Relaxed structures from a DFT study of B on Be's site in BeO (P63mc)

They can include metastable forms and reference structures, such as a clean host or a free molecule. Learned potentials proposed many of the starting structures, and made any amorphous part.

A periodic cell (BBe111O112, charge +1), relaxed in r2SCAN:
224
Lattice="-1.3454 -11.6516 4.3706 -9.4179 -6.9909 -4.3706 9.4179 2.3303 -8.7412" pbc="T T T"
O 0 -7.768 -11.461
O -1.347 -5.437 -11.46
O 1.346 -5.437 -11.461
O 2.69 -3.106 -11.46
Be 0 -6.212 -10.932
Be 1.344 -3.884 -10.926
O -1.346 -13.205 -9.276
O -0.001 -10.874 -9.274
O -1.347 -8.546 -9.279
O 1.346 -8.546 -9.279
O -2.691 -6.215 -9.271
O -0.001 -6.213 -9.277
O 2.69 -6.215 -9.271
O 1.344 -3.886 -9.272
O 4.035 -3.884 -9.274
O 5.377 -1.547 -9.274
Be 0 -7.768 -8.771
Be -1.348 -14.759 -8.741
Be -0.001 -12.43 -8.742
Be -1.346 -10.099 -8.746
Be 1.345 -10.099 -8.746
Be -2.692 -7.768 -8.745
Be 2.691 -7.769 -8.745
Be -4.037 -5.437 -8.74
Be -1.346 -5.437 -8.745
Be 1.345 -5.437 -8.746
Be 4.036 -5.436 -8.74
Be -0.001 -3.109 -8.74
Be 2.69 -3.109 -8.739
Be 5.377 -3.103 -8.738
Be 6.724 -0.774 -8.739
O -1.347 -14.758 -7.089
O -2.689 -12.423 -7.087
O -0.001 -12.424 -7.088
O 2.688 -12.423 -7.087
O -4.034 -10.096 -7.088
O -1.342 -10.086 -7.079
O 1.341 -10.087 -7.079
O 4.033 -10.097 -7.088
O -5.377 -7.769 -7.087
O -2.679 -7.771 -7.079
O -0.001 -7.768 -7.112
O 2.678 -7.771 -7.079
O 5.376 -7.769 -7.087
O -4.034 -5.439 -7.089
O -1.338 -5.447 -7.078
O 1.337 -5.447 -7.078
O 4.033 -5.44 -7.088
O 6.727 -5.439 -7.095
O -0.001 -3.11 -7.087
O 2.687 -3.112 -7.086
O 5.38 -3.107 -7.089
O 8.074 -3.11 -7.096
O 4.034 -0.776 -7.089
O 6.726 -0.777 -7.09
Be -2.69 -15.536 -6.556
Be -4.033 -13.203 -6.553
Be -1.346 -13.206 -6.556
Be 1.344 -13.205 -6.555
Be -5.379 -10.872 -6.553
Be -2.691 -10.872 -6.556
Be -0.001 -10.879 -6.558
Be 2.69 -10.872 -6.557
Be -4.034 -8.546 -6.556
Be -1.331 -8.536 -6.595
Be 1.33 -8.536 -6.595
Be 4.033 -8.547 -6.557
Be -5.383 -6.214 -6.556
Be -2.695 -6.212 -6.558
Be 0 -6.232 -6.595
Be 2.694 -6.213 -6.558
Be 5.382 -6.215 -6.556
Be -1.344 -3.886 -6.556
Be 1.342 -3.886 -6.556
Be 4.036 -3.884 -6.555
Be 6.727 -3.885 -6.557
Be 2.69 -1.558 -6.553
Be 5.382 -1.555 -6.555
Be 8.071 -1.555 -6.562
Be 6.729 0.776 -6.555
O -5.383 -15.534 -4.905
O -2.692 -15.537 -4.902
O -6.725 -13.204 -4.906
O -4.032 -13.2 -4.903
O -1.346 -13.204 -4.903
O 1.344 -13.204 -4.902
O -5.374 -10.871 -4.903
O -2.674 -10.853 -4.901
O -0.001 -10.875 -4.9
O 2.673 -10.853 -4.901
O 5.374 -10.871 -4.904
O -6.721 -8.545 -4.905
O -4.009 -8.541 -4.902
O -1.232 -8.479 -4.865
O 1.23 -8.479 -4.865
O 4.008 -8.541 -4.902
O 6.72 -8.544 -4.905
O -0.001 -6.347 -4.865
O -5.382 -6.215 -4.905
O -2.692 -6.214 -4.9
O 2.691 -6.214 -4.9
O 5.381 -6.214 -4.904
O -1.336 -3.91 -4.902
O 1.335 -3.91 -4.901
O 4.035 -3.885 -4.903
O 6.728 -3.883 -4.904
O 2.688 -1.56 -4.903
O 5.382 -1.552 -4.902
Be -6.726 -14.756 -4.371
Be -4.035 -14.757 -4.368
Be -5.377 -12.425 -4.366
Be -2.688 -12.428 -4.368
Be -0.001 -12.442 -4.367
Be 2.687 -12.427 -4.368
Be -6.724 -10.097 -4.369
Be -4.033 -10.096 -4.365
Be -1.329 -10.124 -4.352
Be 1.328 -10.124 -4.352
Be 4.033 -10.096 -4.365
Be 6.725 -10.097 -4.37
Be -8.072 -7.767 -4.371
Be -5.381 -7.766 -4.369
B -0.001 -7.768 -4.366
Be 5.38 -7.766 -4.369
Be -2.705 -7.74 -4.352
Be 2.704 -7.74 -4.353
Be -4.049 -5.43 -4.367
Be -1.377 -5.439 -4.353
Be 1.376 -5.44 -4.353
Be 4.048 -5.431 -4.367
Be 6.729 -5.437 -4.37
Be -2.693 -3.11 -4.369
Be -0.001 -3.112 -4.364
Be 2.691 -3.111 -4.368
Be 5.382 -3.106 -4.37
Be 1.344 -0.782 -4.366
Be 4.035 -0.779 -4.368
O -0.001 -7.768 -2.853
O -8.073 -17.087 -2.724
O -6.729 -14.761 -2.724
O -4.034 -14.763 -2.717
O -8.075 -12.431 -2.725
O -5.381 -12.43 -2.718
O -2.69 -12.428 -2.719
O -0.001 -12.429 -2.717
O -6.726 -10.099 -2.719
O -4.035 -10.098 -2.717
O -1.344 -10.097 -2.721
O 1.342 -10.098 -2.721
O 4.034 -10.097 -2.717
O -5.38 -7.768 -2.719
O -2.69 -7.766 -2.721
O 2.689 -7.766 -2.721
O 5.38 -7.766 -2.719
O -4.038 -5.436 -2.718
O -1.347 -5.44 -2.722
O 1.346 -5.44 -2.721
O 4.037 -5.437 -2.718
O -2.691 -3.108 -2.72
O 0 -3.109 -2.717
O 2.691 -3.109 -2.719
O 1.346 -0.777 -2.718
Be -8.073 -15.536 -2.185
Be -5.383 -15.535 -2.186
Be -9.419 -13.206 -2.186
Be -6.728 -13.207 -2.186
Be -4.037 -13.208 -2.184
Be -1.347 -13.209 -2.182
Be -8.072 -10.876 -2.191
Be -5.384 -10.877 -2.183
Be -2.699 -10.882 -2.179
Be -0.001 -10.886 -2.174
Be 2.697 -10.882 -2.18
Be -1.375 -8.561 -2.191
Be 1.374 -8.561 -2.191
Be -6.729 -8.545 -2.186
Be -4.046 -8.548 -2.18
Be 4.045 -8.547 -2.18
Be -5.386 -6.213 -2.183
Be -2.701 -6.208 -2.174
Be -0.001 -6.18 -2.191
Be 2.7 -6.209 -2.174
Be -4.04 -3.88 -2.183
Be -1.348 -3.874 -2.18
Be 1.347 -3.874 -2.18
Be 0 -1.551 -2.182
Be 2.692 -1.552 -2.184
O -1.338 -8.54 -0.559
O 1.336 -8.54 -0.559
O 0 -6.224 -0.56
O -9.42 -17.865 -0.536
O -8.073 -15.535 -0.535
O -5.382 -15.536 -0.534
O -6.729 -13.205 -0.533
O -4.034 -13.211 -0.533
O -1.346 -13.214 -0.532
O -5.382 -10.876 -0.531
O -2.69 -10.875 -0.534
O -0.001 -10.878 -0.535
O 2.688 -10.875 -0.534
O -4.035 -8.545 -0.534
O -2.693 -6.212 -0.535
O -1.347 -3.884 -0.535
O 1.346 -3.885 -0.535
O -0.001 -1.553 -0.533
Be -8.077 -17.089 0.001
Be -6.73 -14.757 0.001
Be -5.381 -12.431 0
Be -2.691 -12.432 0.004
Be -4.037 -10.099 0.003
Be -1.346 -10.101 0
Be 1.343 -10.101 0
Be -2.693 -7.765 -0.001
Be -0.001 -7.768 0
Be -1.349 -5.437 -0.002
Be 1.348 -5.437 -0.002
Be 0 -3.105 0.001
O -1.347 -10.096 1.647
O -0.001 -7.768 1.643
O -2.692 -12.428 1.652
Be -4.037 -13.203 2.186
Be -2.693 -10.875 2.186
Be -0.001 -10.874 2.185
Be -1.346 -8.545 2.186

A periodic cell (BBe111O112, charge -1), relaxed in r2SCAN:
224
Lattice="-1.3454 -11.6516 4.3706 -9.4179 -6.9909 -4.3706 9.4179 2.3303 -8.7412" pbc="T T T"
O -0.003 -7.765 -11.458
O -1.347 -5.437 -11.462
O 1.343 -5.438 -11.46
O 2.688 -3.109 -11.461
Be -0.003 -6.213 -10.924
Be 1.346 -3.887 -10.922
O -1.332 -13.205 -9.281
O 0.003 -10.878 -9.283
O -1.352 -8.548 -9.288
O 1.344 -8.547 -9.279
O -2.691 -6.215 -9.281
O -0.002 -6.216 -9.279
O 2.693 -6.215 -9.273
O 1.348 -3.892 -9.273
O 4.038 -3.879 -9.283
O 5.376 -1.547 -9.278
Be 4.048 -5.434 -8.754
Be -1.351 -14.759 -8.743
Be 0.004 -12.429 -8.741
Be -1.345 -10.1 -8.742
Be 1.343 -10.1 -8.741
Be -2.693 -7.766 -8.741
Be -0.012 -7.775 -8.746
Be 2.687 -7.769 -8.729
Be -4.035 -5.444 -8.735
Be -1.348 -5.442 -8.741
Be 1.343 -5.444 -8.729
Be 0.003 -3.12 -8.729
Be 2.69 -3.113 -8.734
Be 5.382 -3.103 -8.747
Be 6.72 -0.768 -8.745
O -1.341 -14.764 -7.091
O -2.683 -12.436 -7.091
O 0.001 -12.438 -7.093
O 2.688 -12.428 -7.087
O -4.032 -10.095 -7.091
O -1.35 -10.121 -7.111
O 1.336 -10.106 -7.098
O 4.028 -10.095 -7.085
O -5.391 -7.763 -7.095
O -2.714 -7.763 -7.11
O -0.027 -7.785 -7.122
O 2.672 -7.768 -7.086
O 5.376 -7.763 -7.091
O 1.338 -5.456 -7.085
O -4.046 -5.439 -7.087
O -1.356 -5.444 -7.096
O 4.065 -5.422 -7.125
O 6.741 -5.435 -7.107
O 0.001 -3.12 -7.082
O 2.692 -3.116 -7.087
O 5.389 -3.1 -7.1
O 8.076 -3.106 -7.096
O 4.032 -0.776 -7.092
O 6.726 -0.775 -7.096
Be -2.686 -15.536 -6.555
Be -4.028 -13.209 -6.551
Be -1.345 -13.212 -6.552
Be 1.343 -13.207 -6.552
Be -5.378 -10.869 -6.553
Be -2.691 -10.881 -6.551
Be -0.013 -10.881 -6.555
Be -4.043 -8.543 -6.552
Be 1.297 -8.548 -6.571
Be -0.026 -6.257 -6.57
Be -5.388 -6.216 -6.555
Be -2.701 -6.226 -6.554
Be 2.723 -6.197 -6.574
Be 5.393 -6.209 -6.562
Be 4.045 -3.879 -6.558
Be 6.731 -3.883 -6.563
Be 2.687 -1.562 -6.552
Be 8.068 -1.553 -6.558
Be 5.38 -1.549 -6.56
Be 6.724 0.777 -6.559
Be 2.681 -10.868 -6.55
Be -1.376 -8.563 -6.516
Be 4.013 -8.532 -6.515
Be -1.341 -3.899 -6.545
Be 1.345 -3.913 -6.513
O -1.518 -8.646 -4.964
O 2.86 -6.117 -4.982
O -5.367 -15.547 -4.88
O -2.687 -15.542 -4.901
O -6.717 -13.201 -4.865
O -4.04 -13.222 -4.896
O -1.35 -13.226 -4.901
O 1.342 -13.212 -4.903
O -5.393 -10.879 -4.899
O -2.724 -10.923 -4.906
O -0.026 -10.91 -4.909
O 2.666 -10.863 -4.903
O 5.37 -10.87 -4.904
O -4.093 -8.551 -4.908
O 1.201 -8.594 -4.945
O -6.745 -8.54 -4.903
O 4.027 -8.534 -4.895
O 6.726 -8.542 -4.908
O -0.114 -6.315 -4.945
O -5.399 -6.212 -4.905
O -2.731 -6.221 -4.909
O 5.428 -6.204 -4.911
O -1.346 -3.911 -4.898
O 1.35 -3.897 -4.892
O 6.734 -3.882 -4.914
O 4.068 -3.85 -4.908
O 2.688 -1.554 -4.905
O 5.382 -1.544 -4.913
Be -6.715 -14.762 -4.36
Be -4.03 -14.768 -4.357
Be -5.373 -12.427 -4.355
Be -2.697 -12.445 -4.366
Be -0.012 -12.44 -4.369
Be 2.681 -12.419 -4.372
Be -6.729 -10.092 -4.362
Be -4.042 -10.103 -4.379
Be -1.377 -10.086 -4.401
Be 1.289 -10.103 -4.372
Be 4.011 -10.058 -4.371
Be 6.714 -10.091 -4.373
Be -8.083 -7.766 -4.371
Be -5.399 -7.769 -4.37
Be -2.693 -7.803 -4.403
Be 5.356 -7.767 -4.376
Be -1.375 -5.483 -4.371
Be -4.048 -5.444 -4.372
Be 4.11 -5.396 -4.38
Be 6.747 -5.436 -4.371
Be -2.684 -3.118 -4.368
Be 0.023 -3.147 -4.368
Be 2.678 -3.129 -4.374
Be 5.394 -3.091 -4.371
Be 1.341 -0.786 -4.374
Be 4.031 -0.779 -4.373
Be 2.498 -7.54 -4.252
Be 1.447 -5.719 -4.252
B 0.66 -7.387 -4.176
O 0.045 -7.743 -2.785
O -8.079 -17.088 -2.72
O -6.726 -14.76 -2.711
O -4.033 -14.764 -2.707
O -8.071 -12.426 -2.713
O -5.376 -12.428 -2.706
O -2.69 -12.438 -2.712
O -0.002 -12.435 -2.717
O -6.725 -10.096 -2.712
O -4.036 -10.101 -2.721
O -1.346 -10.105 -2.729
O 1.342 -10.089 -2.717
O 4.037 -10.101 -2.713
O -5.387 -7.766 -2.717
O -2.694 -7.766 -2.731
O 5.398 -7.769 -2.714
O -4.038 -5.436 -2.72
O -1.336 -5.443 -2.717
O 4.056 -5.429 -2.711
O -2.692 -3.108 -2.717
O -0.002 -3.101 -2.71
O 2.699 -3.094 -2.713
O 1.338 -0.774 -2.72
O 2.753 -7.768 -2.623
O 1.377 -5.384 -2.623
Be -1.341 -8.544 -2.267
Be -8.072 -15.536 -2.184
Be -5.38 -15.54 -2.179
Be -9.417 -13.204 -2.187
Be -6.724 -13.204 -2.18
Be -4.032 -13.21 -2.174
Be -1.345 -13.219 -2.176
Be -8.073 -10.872 -2.182
Be -5.378 -10.873 -2.178
Be -2.688 -10.877 -2.191
Be -0.006 -10.875 -2.192
Be 2.69 -10.872 -2.189
Be 4.066 -8.551 -2.168
Be -6.728 -8.544 -2.18
Be -4.031 -8.545 -2.197
Be 1.389 -8.541 -2.163
Be -5.382 -6.213 -2.188
Be -2.688 -6.22 -2.195
Be 0.027 -6.179 -2.163
Be -4.038 -3.882 -2.186
Be -1.342 -3.883 -2.188
Be 1.355 -3.854 -2.168
Be -0.008 -1.551 -2.186
Be 2.688 -1.549 -2.186
Be 2.714 -6.202 -2.132
O -1.329 -8.537 -0.573
O -9.425 -17.864 -0.537
O -8.071 -15.535 -0.535
O -5.385 -15.536 -0.53
O -6.726 -13.205 -0.531
O -4.036 -13.211 -0.526
O -1.349 -13.216 -0.529
O -5.382 -10.875 -0.529
O -2.691 -10.876 -0.537
O -0.002 -10.878 -0.538
O 2.687 -10.874 -0.535
O -4.027 -8.547 -0.547
O 1.347 -8.544 -0.526
O -2.69 -6.211 -0.542
O 0.002 -6.213 -0.526
O -1.349 -3.882 -0.534
O 1.342 -3.866 -0.51
O -0.011 -1.548 -0.533
Be -8.08 -17.089 0
Be -6.726 -14.758 0.004
Be -5.382 -12.427 0.011
Be -2.688 -12.434 0.002
Be -4.037 -10.098 0.003
Be -1.345 -10.092 -0.018
Be 1.342 -10.103 0
Be -2.679 -7.769 -0.021
Be 0 -7.769 -0.003
Be -1.348 -5.434 -0.002
Be 1.35 -5.427 0.009
Be -0.006 -3.1 0.005
O -1.349 -10.093 1.64
O 0.003 -7.768 1.646
O -2.697 -12.424 1.652
Be -4.046 -13.199 2.19
Be -2.7 -10.869 2.185
Be -0.008 -10.874 2.181
Be -1.342 -8.543 2.18

A periodic cell (BBe111O112, charge -3), relaxed in r2SCAN:
224
Lattice="-1.3454 -11.6516 4.3706 -9.4179 -6.9909 -4.3706 9.4179 2.3303 -8.7412" pbc="T T T"
O 0.005 -7.77 -11.47
O -1.347 -5.435 -11.47
O 1.341 -5.437 -11.477
O 2.663 -3.105 -11.461
Be -0.002 -6.219 -10.937
Be 1.331 -3.879 -10.936
O -1.328 -13.205 -9.267
O 0.004 -10.869 -9.281
O 1.376 -8.553 -9.315
O -1.344 -8.536 -9.289
O -2.694 -6.201 -9.285
O 0.01 -6.216 -9.312
O 2.705 -6.221 -9.312
O 1.34 -3.869 -9.303
O 4.021 -3.89 -9.266
O 5.388 -1.574 -9.258
Be 0.026 -7.793 -8.782
Be 2.701 -7.77 -8.753
Be -1.352 -5.42 -8.767
Be 1.361 -5.432 -8.778
Be -1.347 -14.757 -8.744
Be 0.006 -12.415 -8.743
Be -1.329 -10.079 -8.721
Be 1.351 -10.1 -8.747
Be -2.668 -7.731 -8.697
Be -4.046 -5.425 -8.693
Be 4.039 -5.444 -8.742
Be 2.684 -3.109 -8.739
Be 5.377 -3.117 -8.716
Be 4.049 -0.797 -8.728
Be 6.726 -0.779 -8.724
Be 8.074 1.545 -8.745
O 0.081 -7.871 -7.207
O -1.3 -5.356 -7.197
O 1.433 -5.395 -7.197
O -1.352 -14.752 -7.099
O -2.682 -12.421 -7.079
O -0.001 -12.432 -7.087
O 2.681 -12.435 -7.087
O -4.025 -10.083 -7.077
O -1.328 -10.106 -7.082
O 1.367 -10.141 -7.12
O 4.041 -10.098 -7.092
O -5.382 -7.77 -7.086
O -2.646 -7.763 -7.073
O 2.741 -7.759 -7.127
O 5.401 -7.77 -7.093
O -4.162 -5.366 -7.129
O 4.082 -5.425 -7.106
O 6.739 -5.435 -7.071
O 0.006 -3.097 -7.096
O 2.707 -3.096 -7.093
O 5.385 -3.098 -7.069
O 8.052 -3.093 -7.057
O 4.042 -0.786 -7.077
O 6.722 -0.767 -7.082
Be -2.697 -15.526 -6.566
Be -1.343 -13.196 -6.551
Be 1.338 -13.202 -6.552
Be -5.374 -10.873 -6.558
Be 0.036 -6.34 -6.622
Be -5.373 -6.188 -6.569
Be 2.726 -6.214 -6.574
Be 5.407 -6.212 -6.551
Be -1.352 -3.903 -6.568
Be 1.355 -3.904 -6.592
Be 4.05 -3.882 -6.551
Be 2.696 -1.553 -6.551
Be -4.035 -13.2 -6.549
Be -2.668 -10.852 -6.537
Be 0.012 -10.862 -6.549
Be 2.69 -10.883 -6.542
Be 1.4 -8.57 -6.523
Be -4 -8.502 -6.537
Be -1.282 -8.489 -6.48
Be 4.049 -8.542 -6.549
Be 6.735 -3.877 -6.537
Be 8.066 -1.553 -6.55
Be 5.388 -1.545 -6.532
Be 6.716 0.785 -6.545
Be -2.086 -6.41 -6.225
O 0.708 -6.497 -5.208
O 1.592 -8.719 -4.987
O -5.379 -15.52 -4.921
O -2.69 -15.512 -4.937
O -6.74 -13.204 -4.927
O -4.037 -13.203 -4.904
O -1.343 -13.202 -4.903
O 1.346 -13.213 -4.901
O -5.387 -10.88 -4.91
O -2.694 -10.886 -4.892
O 0.01 -10.884 -4.901
O 2.737 -10.947 -4.9
O 5.393 -10.884 -4.903
O -6.746 -8.557 -4.914
O -4.079 -8.554 -4.889
O -1.443 -8.585 -4.881
O 4.121 -8.562 -4.912
O 6.747 -8.554 -4.906
B -0.615 -6.711 -4.913
O -5.473 -6.216 -4.901
O 2.923 -6.21 -4.932
O 5.461 -6.211 -4.901
O -1.384 -3.917 -4.895
O 1.372 -3.9 -4.94
O 4.071 -3.866 -4.899
O 6.741 -3.875 -4.886
O 2.696 -1.558 -4.9
O 5.398 -1.539 -4.886
O -2.941 -6.205 -4.822
Be -6.738 -14.761 -4.374
Be -4.044 -14.762 -4.372
Be -1.351 -14.756 -4.375
Be -5.399 -12.436 -4.387
Be -2.692 -12.422 -4.368
Be 0.003 -12.417 -4.367
Be -6.739 -10.115 -4.394
Be -4.035 -10.098 -4.375
Be 1.378 -10.094 -4.374
Be 4.041 -10.104 -4.376
Be -8.081 -7.776 -4.382
Be -5.403 -7.766 -4.378
Be 2.707 -7.805 -4.408
Be 5.408 -7.768 -4.372
Be 1.561 -5.476 -4.444
Be -4.172 -5.418 -4.359
Be 4.139 -5.428 -4.36
Be 6.764 -5.426 -4.358
Be -0.012 -3.173 -4.381
Be 2.7 -3.113 -4.378
Be 5.404 -3.084 -4.35
Be 1.343 -0.79 -4.373
Be 4.046 -0.767 -4.358
Be -1.316 -10.057 -4.344
Be -2.717 -7.77 -4.318
Be -1.636 -5.453 -4.206
Be -0.185 -6.336 -2.937
O 1.324 -5.465 -2.833
O -4.044 -14.752 -2.723
O -6.746 -14.728 -2.719
O -8.057 -12.417 -2.705
O -5.381 -12.428 -2.73
O -2.692 -12.437 -2.715
O 0.003 -12.435 -2.713
O -6.723 -10.1 -2.743
O -4.038 -10.104 -2.717
O -1.351 -10.121 -2.695
O 1.351 -10.118 -2.711
O 4.036 -10.096 -2.723
O -5.396 -7.768 -2.721
O -2.721 -7.771 -2.67
O 2.694 -7.771 -2.737
O 5.387 -7.759 -2.726
O -4.111 -5.428 -2.682
O 4.052 -5.43 -2.713
O -2.718 -3.091 -2.709
O -0.018 -3.13 -2.726
O 2.683 -3.124 -2.729
O 1.339 -0.794 -2.722
O -1.504 -5.368 -2.6
O -0.018 -7.813 -2.534
Be -5.404 -15.563 -2.2
Be -8.081 -15.534 -2.198
Be -9.419 -13.207 -2.216
Be -6.732 -13.201 -2.189
Be -4.042 -13.216 -2.192
Be -1.342 -13.215 -2.184
Be -8.061 -10.883 -2.2
Be -5.379 -10.881 -2.198
Be -2.685 -10.88 -2.184
Be 0.005 -10.867 -2.183
Be 2.685 -10.869 -2.179
Be -6.727 -8.551 -2.203
Be -4.043 -8.55 -2.175
Be -1.327 -8.537 -2.169
Be 1.308 -8.524 -2.204
Be 4.022 -8.536 -2.192
Be -5.416 -6.216 -2.173
Be 2.643 -6.234 -2.216
Be -4.056 -3.888 -2.17
Be 1.314 -3.947 -2.218
Be -0.001 -1.578 -2.195
Be 2.695 -1.565 -2.193
Be -2.755 -6.22 -2.12
Be -1.377 -3.874 -2.135
O 1.338 -3.899 -0.559
O -9.442 -17.874 -0.536
O -8.081 -15.532 -0.53
O -5.419 -15.518 -0.524
O -6.72 -13.203 -0.537
O -4.04 -13.212 -0.536
O -1.348 -13.235 -0.532
O -5.371 -10.884 -0.548
O -2.694 -10.896 -0.528
O -0.006 -10.89 -0.527
O 2.685 -10.886 -0.54
O -4.044 -8.559 -0.526
O -1.375 -8.572 -0.489
O 1.365 -8.564 -0.507
O -2.723 -6.232 -0.485
O -1.355 -3.867 -0.5
O -0.002 -1.565 -0.542
O -0.016 -6.204 -0.368
Be -0.002 -7.74 -0.05
Be -8.113 -17.085 -0.004
Be -4.06 -14.766 0.001
Be -6.74 -14.748 0.001
Be -5.383 -12.432 0
Be -2.691 -12.448 -0.002
Be -4.032 -10.108 0
Be -1.347 -10.103 0.007
Be 1.347 -10.096 0.006
Be -2.688 -7.781 0.02
Be -1.327 -5.458 0.005
Be 1.303 -5.467 -0.012
Be 0.001 -3.125 -0.004
O -2.691 -12.441 1.65
O -1.353 -10.113 1.661
O 1.306 -10.107 1.655
O -0.005 -7.783 1.676
Be -4.045 -13.206 2.19
Be -2.686 -10.884 2.186
Be -0.008 -10.883 2.181
Be -1.331 -8.545 2.185
